Relaxed structures: amorphous SiO2/HfO2 with an oxide layer of 75% Gd and 25% Ta

Each slab has the added oxide between SiO2 below and HfO2 above. Learned potentials melted, quenched and relaxed it. DFT then relaxed only its middle, for up to 12 steps.

A slab (Gd6Hf24O110Si24Ta2), relaxed in r2SCAN:
166
Lattice="10.5 0 0 0 10.5 0 0 0 29" pbc="T T F"
O 4.976 3.59 5.111
O 7.311 4.863 5.163
O 5.118 6.359 5.171
O 6.064 8.851 5.223
O 5.819 0.955 5.312
O 8.28 0.032 5.444
O 8.697 2.614 5.417
O 0.345 1.408 5.49
O 3.318 1.573 5.59
Si 5.746 4.946 5.628
O 3.46 8.271 5.826
Si 6.719 10.214 5.848
Si 4.845 2.131 5.863
O 9.864 5.05 5.921
Si 5.002 7.804 5.901
Si 9.296 1.217 5.993
Si 8.514 4.124 5.975
Si 1.825 1.175 6.167
O 1.703 10.051 6.173
O 1.164 7.209 6.378
Si 2.095 8.552 6.653
Si 0.31 5.913 6.952
O 5.679 4.941 7.26
O 5.481 2.404 7.373
O 1.847 2.175 7.455
O 7.958 3.794 7.471
O 5.318 7.782 7.501
O 6.62 9.999 7.485
O 9.252 0.925 7.623
O 1.253 4.799 7.685
Si 6.4 3.652 7.944
O 9.771 6.56 7.978
O 2.117 8.838 8.252
Si 1.799 3.466 8.434
Si 5.643 9.071 8.434
O 8.858 8.914 8.652
O 4.357 10.012 8.752
Si 8.81 0.014 8.918
Si 9.367 7.472 9.222
O 3.175 3.623 9.301
Si 2.856 9.815 9.353
O 6.502 3.917 9.534
O 1.925 0.618 9.584
O 0.682 2.916 9.576
O 7.459 0.242 9.849
O 8.036 6.727 9.759
O 6.005 8.435 9.829
O 9.967 0.374 9.959
Si 0.666 1.411 10.277
O 10.435 7.523 10.429
O 4.186 1.547 10.732
Si 6.955 7.469 10.68
Si 3.645 3.088 10.811
O 3.271 9.473 10.907
Si 6.223 4.621 10.97
O 6.084 6.231 11.221
O 4.847 3.983 11.415
Si 7.215 10.211 11.396
Si 4.113 0.193 11.635
O 7.649 8.618 11.626
O 0.448 1.58 11.867
O 2.544 3.18 11.916
O 5.678 10.351 11.876
O 7.401 4.207 12.036
Si 0.127 6.951 11.984
O 1.231 5.809 12.111
O 9.216 6.092 12.318
O 8.086 0.597 12.407
Gd 0.728 3.765 12.652
O 0.288 8.206 12.973
O 3.434 0.418 13.054
Si 8.204 5.17 13.157
Gd 10.138 10.285 13.257
Gd 7.186 2.212 13.72
O 8.987 3.911 13.879
O 7.4 6.113 14.188
O 5.982 3.887 14.38
O 4.188 6.536 14.41
Si 2.808 0.518 14.54
O 1.241 0.333 14.593
O 9.067 1.635 14.852
O 1.02 3.288 14.866
O 8.978 9.412 15.002
O 3.421 1.96 15.161
Ta 5.467 5.485 15.214
O 6.45 0.89 15.443
O 3.547 9.948 15.539
Gd 2.563 7.515 15.57
Ta 9.832 3.246 15.817
Gd 8.547 7.354 15.9
Hf 8.266 0.227 16.229
O 9.472 5.05 16.216
O 1.754 5.538 16.197
Hf 2.546 3.585 16.346
O 4.282 4.59 16.38
O 6.398 6.706 16.428
Hf 4.728 1.061 16.532
O 0.329 7.659 16.684
O 7.216 9.125 16.946
O 8.806 2.284 17.25
O 0.629 3.368 17.371
O 3.787 7.378 17.415
O 5.713 2.471 17.503
O 3.07 2.128 17.713
Hf 0.468 5.601 17.773
Hf 5.72 8.08 17.817
O 4.877 10.027 17.885
O 9.42 10.037 17.851
O 8.952 6.514 18.219
Hf 0.446 8.695 18.404
O 2.314 4.708 18.553
O 1.855 10.029 18.714
O 5.71 6.296 18.86
O 1.512 7.026 18.948
Hf 3.576 6.217 19.146
Hf 8.9 2.771 19.233
Hf 5.738 2.836 19.344
O 7.336 4.157 19.44
Hf 3.622 9.989 19.426
O 7.317 1.325 19.49
Gd 1.951 2.795 19.477
O 7.076 8.321 19.469
Hf 8.241 9.949 19.491
Hf 7.592 6.23 19.555
O 10.149 4.33 19.727
O 9.963 1.24 19.943
O 4.488 4.392 19.926
O 4.291 8.171 19.881
O 4.424 1.275 19.966
O 9.744 8.5 19.96
O 3.263 2.889 21.535
O 8.514 2.885 21.534
O 3.265 6.382 21.53
O 8.512 6.387 21.53
O 3.263 9.898 21.527
O 8.511 9.897 21.526
O 0.538 2.887 21.733
O 5.788 2.883 21.724
O 0.535 6.384 21.727
O 5.787 6.38 21.73
O 0.536 9.888 21.723
O 5.785 9.883 21.727
Hf 4.67 1.134 22.016
Hf 9.92 1.137 22.018
Hf 4.67 4.63 22.021
Hf 9.922 4.633 22.021
Hf 4.675 8.132 22.017
Hf 9.923 8.137 22.014
Hf 2.006 2.885 23.121
Hf 7.253 2.881 23.116
Hf 2.008 6.384 23.112
Hf 7.258 6.381 23.115
Hf 2.007 9.889 23.111
Hf 7.258 9.885 23.112
O 0.854 1.134 23.545
O 3.296 1.137 23.489
O 6.102 1.134 23.541
O 8.545 1.133 23.491
O 0.857 4.638 23.547
O 3.298 4.635 23.493
O 6.106 4.629 23.546
O 8.545 4.636 23.49
O 0.861 8.136 23.535
O 3.299 8.137 23.483
O 6.111 8.132 23.542
O 8.55 8.138 23.483

A slab (Gd6Hf24O110Si24Ta2), relaxed in r2SCAN:
166
Lattice="10.5 0 0 0 10.5 0 0 0 30" pbc="T T F"
O 4.485 0.013 5.045
O 4.401 7.62 5.108
O 4.502 2.638 5.592
Si 3.951 9.093 5.644
O 2.312 8.982 5.685
O 3.802 5.15 5.787
Si 5.057 1.201 6.042
O 6.688 1.162 6.207
O 2.048 3.235 6.42
Si 3.596 3.694 6.436
Si 4.222 6.594 6.389
O 0.42 6.954 6.822
Si 1.615 8.083 6.895
O 10.227 4.294 7.045
O 8.996 0.065 7.094
O 5.656 6.439 7.131
O 4.698 9.013 7.108
O 8.428 6.353 7.321
O 2.917 7.122 7.303
Si 7.608 0.792 7.523
Si 0.862 3.185 7.52
O 4.47 0.941 7.559
Si 9.959 5.845 7.561
O 0.477 1.61 7.703
O 0.916 9.347 7.695
Si 10.395 0.1 7.957
O 4.059 3.789 7.983
Si 6.963 6.134 8.023
O 6.933 4.547 8.314
Si 5.059 10.08 8.256
O 8.03 2.126 8.395
O 6.671 10.283 8.422
O 1.39 3.783 8.947
Si 7.222 3.249 9.216
O 10.315 5.807 9.183
O 6.886 6.961 9.413
O 9.821 10.461 9.447
Si 4.384 3.413 9.487
O 5.784 2.599 9.641
O 4.564 9.894 9.761
Si 0.815 4.835 10.058
O 3.29 2.468 10.223
O 4.489 4.824 10.291
O 7.994 3.709 10.537
O 2.054 5.679 10.74
O 8.869 8.204 10.695
Si 7.533 7.314 10.83
Si 9.54 9.71 10.832
O 0.099 4.019 11.243
Si 3.486 5.332 11.459
O 8.199 10.43 11.517
O 0.401 9.679 11.627
Gd 5.43 0.021 11.65
Si 2.898 2.442 11.783
O 8.008 6.061 11.752
O 6.428 8.055 11.82
Si 7.732 4.442 11.964
O 1.386 2.132 12.256
O 4.167 6.506 12.316
O 3.164 3.978 12.381
O 3.719 1.27 12.527
Si 10.368 3.09 12.61
O 6.288 4.213 12.584
O 6.862 1.646 12.829
O 9.646 1.587 12.777
Si 8.242 0.788 12.942
O 4.409 9.069 12.947
O 8.833 3.881 13.005
Si 5.169 7.647 12.951
Gd 1.716 10.356 13.197
Gd 8.528 7.856 13.827
O 0.44 3.762 14.005
O 0.053 8.881 14.078
O 8.056 10.165 14.108
Ta 6.245 3.112 14.312
O 6.005 7.203 14.274
Gd 2.527 3.397 14.7
O 4.644 3.828 14.704
O 9.412 6.15 14.729
O 1.513 1.385 15.08
O 2.363 9.203 15.127
O 5.952 1.542 15.328
O 7.399 4.171 15.328
Hf 9.388 4.33 15.336
O 9.103 1.991 15.373
Si 0.842 8.806 15.485
O 2.302 5.06 15.887
O 8.126 7.792 16.073
Gd 7.382 0.284 16.245
O 0.501 7.437 16.238
Ta 0.113 1.552 16.382
O 5.86 9.119 16.418
O 0.192 9.977 16.44
Hf 6.029 7.141 16.477
Si 9.489 7.144 16.765
O 4.039 7.258 16.841
O 0.187 3.425 16.904
Gd 3.766 9.527 16.899
O 9.367 5.58 17.233
O 5.417 5.205 17.29
Hf 3.288 5.449 17.43
O 9.263 0.798 17.748
O 7.184 2.551 17.746
O 1.347 1.19 18.049
O 3.572 3.428 18.055
O 9.516 8.207 18.13
O 1.992 8.98 18.136
O 4.229 0.745 18.413
Hf 5.629 3.567 18.498
O 1.601 6.07 18.485
O 6.756 7.274 18.506
Hf 0.312 9.935 18.632
O 6.982 10.275 18.724
Hf 0.115 4.707 18.753
Hf 8.076 1.607 19.219
O 4.367 8.575 19.191
Hf 2.775 1.882 19.322
Hf 7.989 8.615 19.381
Hf 2.446 7.741 19.652
O 9.427 2.953 19.811
O 6.135 4.815 19.892
O 3.623 5.911 19.919
Hf 5.262 10.287 19.945
O 6.211 2.026 20.049
O 1.412 3.779 20.106
O 9.807 5.787 20.069
Hf 5.463 6.697 20.081
O 9.211 10.316 20.074
O 0.819 8.749 20.347
O 3.9 3.087 20.618
O 1.264 1.22 20.699
O 6.42 8.677 20.785
O 3.669 0.535 20.863
O 8.867 7.942 21.111
O 3.361 8.031 21.439
Hf 0.035 2.725 21.52
Hf 2.758 4.505 21.593
Hf 5.402 2.642 21.931
Hf 10.038 9.654 21.941
Hf 10.089 6.292 21.958
O 6.017 6.5 21.989
O 6.182 0.674 22.078
O 1.637 6.044 22.223
Hf 2.54 0.953 22.458
O 9.73 4.378 22.504
Hf 7.403 7.997 22.539
O 9.689 1.21 22.601
O 1.788 2.881 22.63
O 4.422 4.505 22.732
O 7.21 3.085 22.796
O 1.255 10.008 22.762
O 0.168 7.919 23.009
Hf 2.26 8.077 23.013
O 8.466 6.418 23.245
O 8.345 9.676 23.157
O 4.257 1.696 23.282
Hf 7.978 1.334 23.716
O 3.377 9.81 23.713
Hf 5.296 10.261 23.695
Hf 5.064 6.218 23.755
Hf 8.102 4.461 23.93
O 5.862 8.289 23.866
O 3.31 6.95 24.257
O 6.448 5.22 24.729
O 8.701 2.805 24.835
O 6.536 0.642 24.886

A slab (Gd6Hf24O110Si24Ta2), relaxed in r2SCAN:
166
Lattice="10.5 0 0 0 10.5 0 0 0 29" pbc="T T F"
O 0.985 2.749 5.022
O 1.237 5.369 5.148
O 4.037 5.784 5.22
O 2.121 0.061 5.396
O 10.129 0.573 5.396
O 2.299 7.861 5.373
O 9.185 4.072 5.604
Si 1.067 1.28 5.731
Si 0.334 4.105 5.719
O 6.572 4.59 5.707
Si 2.515 6.272 5.697
O 8.583 8.67 5.701
O 7.373 2.01 5.784
O 6.233 7.219 5.768
Si 5.492 5.781 6.033
Si 7.741 3.559 6.235
O 6.373 9.893 6.241
Si 1.964 9.177 6.271
Si 9.562 9.841 6.309
Si 7.108 8.425 6.4
Si 7.122 0.737 6.799
O 0.416 9.106 6.821
O 8.574 0.166 7.326
O 1.441 1.63 7.3
O 0.587 4.054 7.32
O 2.531 6.176 7.314
O 5.068 5.57 7.594
O 2.905 9.26 7.597
O 7.752 3.458 7.891
O 3.155 3.699 7.864
Si 1.657 3.068 8.036
O 7.347 8.009 7.959
O 6.284 1.317 8.055
Si 3.575 5.255 8.148
Si 7.263 2.343 8.973
O 4.926 8.545 9.017
Si 3.512 9.319 9.068
Si 6.458 8.099 9.331
O 3.914 0.349 9.42
O 1.087 2.949 9.525
O 8.499 1.48 9.557
O 3.689 5.696 9.708
O 6.219 6.693 10.099
O 6.599 3.056 10.245
O 2.46 8.8 10.202
O 7.291 9.148 10.24
Hf 8.748 10.385 10.62
Si 3.68 1.025 10.85
Si 4.835 6.162 10.814
O 4.214 2.539 10.911
O 10.459 9.444 10.922
Si 1.226 2.488 11.048
O 2.08 1.119 11.065
Si 1.289 8.607 11.341
Si 5.565 3.278 11.47
O 5.255 4.841 11.635
O 1.031 7.081 11.733
O 10.315 2.029 11.809
O 1.845 3.667 11.919
O 4.288 7.239 11.882
O 4.314 0.239 12.108
O 7.954 0.514 12.256
O 1.9 9.265 12.795
O 5.866 2.685 12.935
Gd 1.259 5.359 12.989
Gd 4.448 8.888 13.233
Si 10.477 2.167 13.442
O 8.444 5.931 13.638
O 8.18 8.679 13.622
O 1.412 1.351 13.761
O 10.353 3.714 13.878
Gd 4.285 1.746 14.024
Ta 7.73 10.476 14.035
Si 1.744 10.252 14.104
O 5.906 0.058 14.245
O 9.348 1.295 14.29
Si 7.862 7.238 14.326
O 2.933 4.736 14.535
O 6.169 7.506 14.58
O 3.258 10.245 14.67
O 0.654 9.79 15.192
O 5.869 5.094 15.302
O 0.768 5.981 15.432
Gd 9.227 4.842 15.467
Si 5.532 6.592 15.788
O 3.931 6.976 15.77
O 8.315 7.037 15.869
O 8.181 10.27 15.934
O 4.794 2.768 16.046
O 7.587 3.227 16.115
Ta 2.456 5.605 16.061
Hf 10.019 0.584 16.204
Si 6.064 3.755 16.174
O 0.502 2.333 16.262
O 5.944 6.845 17.366
O 2.534 4.287 17.472
Gd 7.894 8.461 17.615
O 9.49 4.244 17.837
O 5.988 4.253 17.771
O 5.973 9.567 17.817
O 9.948 9.677 17.761
O 2.288 6.838 17.863
O 2.319 9.545 17.932
O 9.403 1.648 18.006
Gd 4.186 8.382 18.023
O 2.554 1.812 18.083
Hf 0.755 2.917 18.142
O 9.713 7.045 18.114
O 6.071 1.803 18.184
Hf 4.276 2.851 18.275
Hf 7.806 2.95 18.347
Hf 0.804 8.296 18.456
Hf 9.511 5.63 19.445
Hf 6.05 5.715 19.441
Hf 6.055 0.231 19.462
Hf 2.52 0.338 19.52
O 4.207 4.432 19.531
O 0.845 4.494 19.514
Hf 2.525 5.606 19.508
Hf 9.534 0.303 19.571
O 7.87 9.737 19.56
O 7.715 4.46 19.656
O 4.24 9.774 19.732
O 4.335 6.936 19.835
O 7.633 6.938 19.804
O 0.723 1.745 19.872
O 0.759 9.664 19.946
O 4.251 1.744 19.965
O 7.87 1.749 19.993
O 0.876 6.97 20.023
O 2.523 0.582 21.591
O 6.032 0.585 21.589
O 9.533 0.585 21.584
O 2.521 5.834 21.593
O 6.03 5.838 21.589
O 9.527 5.838 21.595
O 2.525 3.106 21.791
O 6.028 3.11 21.781
O 9.526 3.112 21.782
O 2.535 8.359 21.788
O 6.035 8.362 21.779
O 9.538 8.36 21.787
Hf 0.774 1.992 22.074
Hf 4.278 1.994 22.076
Hf 7.779 1.994 22.07
Hf 0.784 7.242 22.081
Hf 4.284 7.245 22.074
Hf 7.784 7.245 22.075
Hf 2.526 4.577 23.176
Hf 6.029 4.579 23.17
Hf 9.527 4.578 23.176
Hf 2.536 9.827 23.176
Hf 6.037 9.827 23.171
Hf 9.537 9.83 23.172
O 0.779 0.616 23.545
O 4.281 0.618 23.544
O 7.788 0.618 23.54
O 4.277 5.869 23.542
O 7.775 5.87 23.548
O 0.772 3.425 23.603
O 4.28 3.429 23.601
O 7.776 3.428 23.599
O 0.778 5.867 23.553
O 0.789 8.675 23.608
O 4.29 8.677 23.603
O 7.784 8.678 23.601

A slab (Gd6Hf24O110Si24Ta2), relaxed in r2SCAN:
166
Lattice="10.5 0 0 0 10.5 0 0 0 29" pbc="T T F"
O 5.09 1.649 5.04
O 3.092 10.142 5.022
O 2.459 2.173 5.055
O 7.808 2.2 5.304
O 2.63 7.328 5.329
Si 3.602 1.123 5.525
O 10.441 2.784 5.62
O 6.095 4.151 5.566
O 2.141 4.635 5.713
O 9.418 0.23 5.783
Si 6.279 2.517 5.756
O 0.182 6.115 5.775
Si 3.26 8.761 5.872
Si 1.507 3.139 5.952
Si 9.194 1.832 6.081
Si 1.749 6.162 6.105
O 4.846 8.746 6.096
O 8.343 5.433 6.212
O 9.32 8.074 6.339
O 6.265 6.781 6.512
Si 6.777 5.261 6.556
O 7.219 9.412 6.635
Si 9.443 6.507 6.711
Si 8.832 9.543 6.736
Si 6.088 8.315 7.002
O 3.617 1.126 7.156
O 6.202 2.205 7.355
O 2.619 8.9 7.35
O 1.699 2.822 7.547
O 8.988 1.961 7.706
O 1.749 6.509 7.713
O 6.53 4.688 8.056
Si 3.077 2.262 8.183
O 9.324 9.931 8.234
O 4.138 3.494 8.283
O 9.465 6.393 8.342
Si 5.746 3.326 8.433
Si 2.61 7.685 8.425
O 5.972 8.357 8.635
O 3.969 6.852 8.738
Si 9.136 0.926 8.955
O 3.032 1.284 9.51
O 1.57 8.173 9.572
Si 4.901 7.859 9.705
O 10.314 1.642 9.834
Si 9.314 5.831 9.846
O 7.863 0.842 9.941
O 6.262 3.089 9.91
O 3.909 9.107 10.048
O 9.922 4.35 10.176
O 7.765 5.848 10.298
Si 3.786 0.214 10.52
O 5.365 0.562 10.513
O 9.997 6.982 10.778
Si 10.353 2.938 10.882
Si 0.663 8.123 10.868
O 5.613 7.176 10.982
Si 6.819 0.712 11.17
O 1.474 2.879 11.26
O 4.17 3.034 11.4
Si 5.745 3.293 11.41
O 10.421 9.469 11.378
Si 6.752 6.144 11.522
O 3.078 0.298 11.959
O 6.07 4.751 11.985
O 2.674 5.055 12.049
O 6.61 2.1 12.144
Si 2.767 3.444 12.114
O 1.572 7.68 12.126
O 9.626 2.397 12.217
O 7.249 10.111 12.221
Gd 0.855 0.752 12.548
O 7.644 6.676 12.787
Gd 8.865 8.837 12.913
O 0.165 4.93 13.07
Ta 1.681 6.151 13.228
O 2.808 2.852 13.582
O 3.474 6.926 13.755
Hf 8.985 5.481 13.91
O 9.602 0.092 13.955
O 10.041 7.294 14.079
Gd 7.981 1.722 14.198
Gd 3.813 1.036 14.352
O 1.745 0.516 14.458
O 7.783 4.012 14.491
O 6.101 0.917 15.006
O 1.611 6.027 15.159
O 4.378 9.17 15.326
Ta 3.252 7.661 15.457
O 1.625 8.558 15.772
O 9.132 5.763 15.935
Gd 0.336 0.16 15.995
Hf 0.17 7.077 16.142
O 9.013 1.722 16.301
O 9.662 8.787 16.488
O 3.895 1.335 16.624
Gd 7.154 5.004 16.608
Hf 5.557 10.237 16.634
O 3.724 6.43 16.744
O 7.192 9.091 16.97
O 6.368 6.585 17.701
Si 8.593 8.933 17.729
O 1.429 0.648 17.926
O 1.086 6.651 17.906
O 6.514 0.859 17.994
Hf 8.24 1.787 18.11
O 7.173 3.498 18.125
O 1.696 3.67 18.109
Hf 2.984 2.049 18.262
O 4.231 3.954 18.423
Hf 2.904 5.533 18.368
O 4.652 9.619 18.352
O 9.124 10.316 18.496
O 8.966 7.718 18.725
O 9.736 2.103 19.383
O 9.655 5.169 19.507
O 4.007 6.663 19.458
Hf 5.889 7.073 19.512
Hf 0.417 0.27 19.601
Hf 5.648 0.133 19.69
O 4.386 1.751 19.65
Hf 5.771 3.477 19.659
Hf 0.411 3.712 19.701
Hf 0.083 6.947 19.659
O 0.985 8.878 20.005
O 1.661 5.412 20.144
O 6.939 1.847 20.194
O 1.672 1.855 20.153
O 6.564 5.288 20.188
O 6.674 8.887 20.154
O 0.345 0.117 21.781
O 5.595 0.112 21.793
O 0.341 3.613 21.782
O 5.59 3.607 21.795
O 0.343 7.115 21.783
O 5.592 7.103 21.794
O 2.874 0.112 21.977
O 8.123 0.11 21.987
O 2.87 3.616 21.979
O 8.117 3.607 21.995
O 2.872 7.115 21.979
O 8.121 7.109 21.99
Hf 1.757 1.863 22.26
Hf 7.006 1.857 22.282
Hf 1.756 5.364 22.263
Hf 7.006 5.358 22.281
Hf 1.757 8.864 22.263
Hf 7.009 8.86 22.277
Hf 4.341 0.111 23.374
Hf 9.598 0.111 23.372
Hf 4.339 3.612 23.375
Hf 9.598 3.608 23.374
Hf 4.339 7.111 23.375
Hf 9.596 7.11 23.373
O 0.393 1.864 23.739
O 0.392 5.362 23.74
O 0.391 8.866 23.738
O 5.635 8.86 23.744
O 3.194 1.863 23.79
O 5.636 1.858 23.754
O 8.451 1.857 23.807
O 3.194 5.365 23.795
O 5.637 5.356 23.754
O 8.452 5.362 23.803
O 3.193 8.862 23.797
O 8.45 8.862 23.803

A slab (Gd6Hf24O110Si24Ta2), relaxed in r2SCAN:
166
Lattice="10.5 0 0 0 10.5 0 0 0 29" pbc="T T F"
O 4.387 8.602 5.09
O 2.157 7.042 5.23
O 7.006 9.18 5.255
O 1.742 9.541 5.308
O 4.971 0.527 5.5
O 9.665 8.575 5.517
Si 2.89 8.423 5.665
Si 5.517 9.542 5.806
O 5.868 2.868 5.944
O 10.315 5.756 5.91
O 10.125 0.453 6.037
O 2.182 4.626 5.969
O 7.888 6.806 6.013
O 8.047 4.34 6.114
Si 8.16 8.385 6.088
Si 0.329 9.527 6.127
Si 1.388 6 6.207
O 3.144 2.26 6.253
Si 4.702 1.822 6.411
O 0.4 2.81 6.428
Si 8.85 5.644 6.578
Si 1.938 3.24 6.732
Si 7.188 3.207 6.836
Si 9.874 1.693 7.009
O 8.286 2.009 6.992
O 3.113 8.473 7.282
O 5.635 9.435 7.42
O 1.496 6.551 7.739
O 8.072 8.752 7.683
O 0.643 9.047 7.665
O 4.987 1.571 8.004
O 8.966 5.626 8.202
Si 1.843 8.073 8.206
O 1.97 3.516 8.317
O 6.578 3.609 8.306
O 10.328 1.296 8.494
Si 6.776 9.222 8.547
Si 5.386 2.853 9.004
O 4.308 4.018 9.17
Si 8.155 6.538 9.396
O 6.871 7.839 9.437
O 6.742 10.481 9.501
Si 2.777 3.876 9.67
O 2.244 7.921 9.775
O 1.703 0.388 9.984
Si 0.118 0.901 10.065
O 7.144 5.568 10.248
O 9.254 7.345 10.187
O 5.851 2.259 10.44
O 2.347 5.263 10.376
O 4.593 6.617 10.486
O 4.261 0.27 10.724
Si 5.827 0.661 10.66
O 2.854 2.614 10.696
Si 2.992 6.731 10.733
O 9.916 10.155 10.859
Si 2.814 1.023 10.986
O -0.001 2.271 10.975
Si 5.978 6.164 11.24
Gd 8.319 8.659 11.657
O 6.714 0.192 11.911
O 2.639 7.32 12.175
O 6.545 7.397 12.19
Gd 1.163 8.866 12.186
O 2.296 0.583 12.449
O 5.674 5.063 12.391
Si 9.974 2.785 12.463
O 9.768 4.415 12.504
O 8.548 2.026 12.625
O 9.947 7.319 12.719
Si 7.489 0.949 13.18
Si 9.938 5.816 13.411
O 3.13 3.069 13.501
O 0.486 2.225 13.627
O 8.146 10.067 13.767
Gd 5.254 3.523 13.854
O 6.369 1.683 14.012
O 0.835 5.574 14.173
Ta 2.236 1.648 14.291
Gd 5.944 6.631 14.264
O 1.097 9.484 14.312
O 8.631 5.904 14.454
O 3.725 0.446 14.628
O 4.085 5.543 14.659
O 6.587 4.695 15.212
Hf 2.344 4.912 15.206
O 6.009 8.694 15.231
O 9.086 3.571 15.629
Si 8.147 4.835 15.68
O 9.451 8.43 15.762
Hf 7.773 9.625 15.778
O 2.53 2.989 15.858
O 9.364 0.444 16.004
Ta 0.388 9.789 15.974
Hf 4.697 10.069 16.036
O 1.608 0.821 16.17
O 6.409 0.534 16.5
O 2.08 6.167 16.69
O 8.155 5.664 17.128
Gd 9.375 2.238 17.355
O 4.001 8.775 17.48
O 4.169 0.762 17.588
O 0.909 8.736 17.591
O 7.677 8.776 17.661
O 7.365 3.329 17.751
O 0.816 3.453 17.771
Gd 9.396 7.404 17.781
Hf 2.315 2.004 17.873
O 4.168 3.125 17.969
Hf 5.975 1.896 18.128
Hf 2.978 7.119 18.128
O 0.372 0.887 18.372
O 4.596 6.067 18.412
O 7.907 0.991 18.569
Hf 7.852 4.529 19.219
O 9.558 5.783 19.312
Hf 4.188 9.88 19.318
O 2.535 0.532 19.445
Hf 0.651 4.525 19.414
Hf 4.056 4.469 19.389
O 2.228 5.745 19.404
Hf 0.858 9.843 19.389
Hf 7.488 9.79 19.398
O 5.739 0.632 19.64
O 9.436 8.855 19.735
O 2.351 3.223 19.838
O 9.329 3.306 19.755
O 5.956 3.599 19.826
O 2.508 8.481 19.769
O 5.841 8.613 19.862
O 0.65 4.503 21.478
O 4.151 4.504 21.48
O 7.652 4.501 21.479
O 4.157 9.749 21.475
O 0.658 9.755 21.474
O 7.652 9.753 21.477
O 0.651 1.978 21.672
O 4.154 1.976 21.665
O 7.649 1.975 21.67
O 0.648 7.227 21.673
O 4.151 7.224 21.675
O 7.656 7.223 21.667
Hf 2.402 3.093 21.958
Hf 5.9 3.095 21.96
Hf 9.4 3.093 21.96
Hf 2.401 8.341 21.958
Hf 5.904 8.341 21.959
Hf 9.401 8.343 21.958
Hf 0.653 0.505 23.058
Hf 4.154 0.505 23.056
Hf 7.65 0.507 23.061
Hf 0.647 5.755 23.063
Hf 4.148 5.755 23.065
Hf 7.652 5.757 23.062
O 2.399 4.459 23.434
O 5.898 4.463 23.435
O 9.399 4.463 23.434
O 2.406 9.71 23.429
O 5.905 9.712 23.431
O 9.405 9.716 23.426
O 2.405 1.651 23.482
O 5.899 1.656 23.488
O 9.399 1.656 23.487
O 2.395 6.902 23.488
O 5.904 6.904 23.486
O 9.397 6.907 23.493
